Relaxed structures: R-3m PtCoO2(01-12) on F-43m TaRuSb(110)

3 cells of PtCoO2(01-12) on 2 of TaRuSb(110), with [01-1-1] along [001]; the film is strained by +2.8% and −0.3% in the plane and −0.8% along its normal. The learned potential PET-MAD placed the film on the substrate, for up to three pairs of terminations. DFT then relaxed up to 6 Å on each side of the interface, with the rest of the substrate held and the rest of the film rigid, and the same atoms of each slab alone.

The strained slab of R-3m PtCoO2(01-12) alone (15 Co, 30 O and 15 Pt atoms), relaxed in r2SCAN+rVV10:
60
Lattice="0 6.1405 0 -8.684 0 0 0 0 24" pbc="T T F"
O -7.558 0.785 6.872
O -4.663 0.785 6.872
O -1.768 0.785 6.872
Co -6.11 1.842 7.375
Co -3.216 1.842 7.375
Co -0.321 1.842 7.375
Pt -7.558 5.042 7.424
Pt -4.663 5.042 7.424
Pt -1.769 5.042 7.424
O -7.558 3.057 7.828
O -4.663 3.057 7.827
O -1.769 3.057 7.827
O -6.111 1.45 9.185
O -3.216 1.45 9.185
O -0.321 1.45 9.185
Co -7.558 2.589 9.66
Co -4.664 2.589 9.66
Co -1.769 2.59 9.66
Pt -6.111 5.662 9.703
Pt -3.216 5.661 9.703
Pt -0.321 5.662 9.703
O -6.111 3.725 10.185
O -3.216 3.725 10.185
O -0.321 3.725 10.185
O -7.559 2.086 11.495
O -4.664 2.086 11.495
O -1.769 2.086 11.495
Pt -7.559 0.15 12.002
Pt -4.664 0.15 12.002
Pt -1.769 0.15 12.002
Co -6.111 3.22 12.002
Co -3.216 3.22 12.002
Co -0.322 3.22 12.002
O -7.558 4.347 12.507
O -4.663 4.347 12.507
O -1.768 4.347 12.507
O -6.11 2.711 13.809
O -3.216 2.711 13.809
O -0.321 2.711 13.809
Pt -6.112 0.769 14.284
Pt -3.217 0.769 14.284
Pt -0.322 0.769 14.284
Co -7.558 3.835 14.329
Co -4.663 3.835 14.329
Co -1.768 3.835 14.329
O -6.109 4.965 14.807
O -3.215 4.965 14.807
O -0.32 4.965 14.807
O -7.556 3.353 16.176
O -4.661 3.353 16.176
O -1.766 3.353 16.176
Pt -7.557 1.375 16.557
Pt -4.662 1.375 16.557
Pt -1.767 1.375 16.557
Co -6.109 4.57 16.608
Co -3.214 4.57 16.608
Co -0.319 4.57 16.608
O -7.557 5.635 17.095
O -4.662 5.635 17.095
O -1.768 5.635 17.095
